Relaxed crystal structures

KGeBr3 (P21/m), relaxed in r2SCAN:
{"group": "P2_1/m", "cell": {"a": 5.983, "b": 7.409, "c": 8.014, "beta": 106.65}, "sites": [["K", "2e", 0.1778, 0.25, 0.3028], ["Ge", "2e", 0.4361, 0.25, 0.8906], ["Br", "2e", 0.8499, 0.25, 0.8844], ["Br", "4f", 0.3136, 0.5011, 0.6761]]}

RbGeBr3 (Pna21), relaxed in r2SCAN:
{"group": "Pna2_1", "cell": {"a": 8.368, "b": 7.563, "c": 11.305}, "sites": [["Rb", "4a", 0.0915, 0.9635, 0.25], ["Ge", "4a", 0.0345, 0.4813, 0.0209], ["Br", "4a", 0.5028, 0.0822, 0.2392], ["Br", "4a", 0.288, 0.6658, 0.0431], ["Br", "4a", 0.6777, 0.3017, 0.9662]]}

RbBaBr3 (Pnma), relaxed in r2SCAN:
{"group": "Pnma", "cell": {"a": 8.796, "b": 11.867, "c": 8.231}, "sites": [["Rb", "4c", 0.0788, 0.25, 0.9691], ["Ba", "4b", 0, 0, 0.5], ["Br", "4c", 0.4411, 0.25, 0.1373], ["Br", "8d", 0.3031, 0.0716, 0.6902]]}

RbPbBr3 (Pnma), relaxed in r2SCAN:
{"group": "Pnma", "cell": {"a": 9.536, "b": 4.589, "c": 16.484}, "sites": [["Rb", "4c", 0.4061, 0.25, 0.8241], ["Pb", "4c", 0.1707, 0.25, 0.0601], ["Br", "4c", 0.3139, 0.25, 0.2131], ["Br", "4c", 0.1584, 0.25, 0.4899], ["Br", "4c", 0.0236, 0.25, 0.8844]]}

BiXeBr3 (Cmc21), relaxed in r2SCAN:
{"group": "Cmc2_1", "cell": {"a": 8.24, "b": 8.441, "c": 12.101}, "sites": [["Bi", "4a", 0, 0.0302, 0], ["Xe", "4a", 0, 0.4817, 0.2841], ["Br", "4a", 0, 0.0354, 0.783], ["Br", "8b", 0.2421, 0.2322, 0.0359]]}

BiXeBr3 (I4132), relaxed in r2SCAN:
{"group": "I4_132", "cell": {"a": 11.922}, "sites": [["Bi", "8a", 0.125, 0.125, 0.125], ["Xe", "8b", 0.875, 0.875, 0.875], ["Br", "24g", 0.125, 0.1171, 0.3671]]}

BiIBr3 (F222), relaxed in r2SCAN:
{"group": "F222", "cell": {"a": 16.644, "b": 17.769, "c": 12.22}, "sites": [["Bi", "8f", 0, 0.38, 0], ["Bi", "8j", 0.6227, 0.25, 0.25], ["Br", "8e", 0.3832, 0, 0], ["Br", "8i", 0.25, 0.6413, 0.25], ["Br", "16k", 0.9977, 0.1321, 0.2648], ["Br", "16k", 0.1254, 0.266, 0.9882], ["I", "16k", 0.1362, 0.0747, 0.0171]]}

BiNBr3 (F222), relaxed in r2SCAN:
{"group": "F222", "cell": {"a": 16.644, "b": 16.978, "c": 11.714}, "sites": [["Bi", "8f", 0, 0.3766, 0], ["Bi", "8j", 0.6244, 0.25, 0.25], ["Br", "8e", 0.3804, 0, 0], ["Br", "8i", 0.25, 0.6332, 0.25], ["Br", "16k", 0.9974, 0.1287, 0.2538], ["Br", "16k", 0.1221, 0.2566, 0.9961], ["N", "16k", 0.1227, 0.0305, -0.0149]]}

GdNBr3 (F222), relaxed in r2SCAN:
{"group": "F222", "cell": {"a": 16.612, "b": 16.719, "c": 11.991}, "sites": [["Gd", "8f", 0, 0.3747, 0], ["Gd", "8j", 0.624, 0.25, 0.25], ["Br", "8e", 0.3846, 0, 0], ["Br", "8i", 0.25, 0.6356, 0.25], ["Br", "16k", 0.9972, 0.1306, 0.2636], ["Br", "16k", 0.1202, 0.2548, 0.9866], ["N", "16k", 0.1187, 0.0243, 0.9696]]}

CeNBr3 (F222), relaxed in r2SCAN:
{"group": "F222", "cell": {"a": 17.431, "b": 17.412, "c": 12.525}, "sites": [["Ce", "8f", 0, 0.3745, 0], ["Ce", "8j", 0.6244, 0.25, 0.25], ["Br", "8e", 0.3882, 0, 0], ["Br", "8i", 0.25, 0.6385, 0.25], ["Br", "16k", 0.9946, 0.1317, 0.2667], ["Br", "16k", 0.1184, 0.2561, 0.9834], ["N", "16k", 0.1143, 0.024, 0.9719]]}

RbEuBr3 (Pnma), relaxed in r2SCAN:
{"group": "Pnma", "cell": {"a": 8.394, "b": 11.478, "c": 7.921}, "sites": [["Rb", "4c", 0.0761, 0.25, 0.9734], ["Eu", "4b", 0, 0, 0.5], ["Br", "4c", 0.4692, 0.25, 0.1068], ["Br", "8d", 0.3019, 0.0545, 0.6923]]}
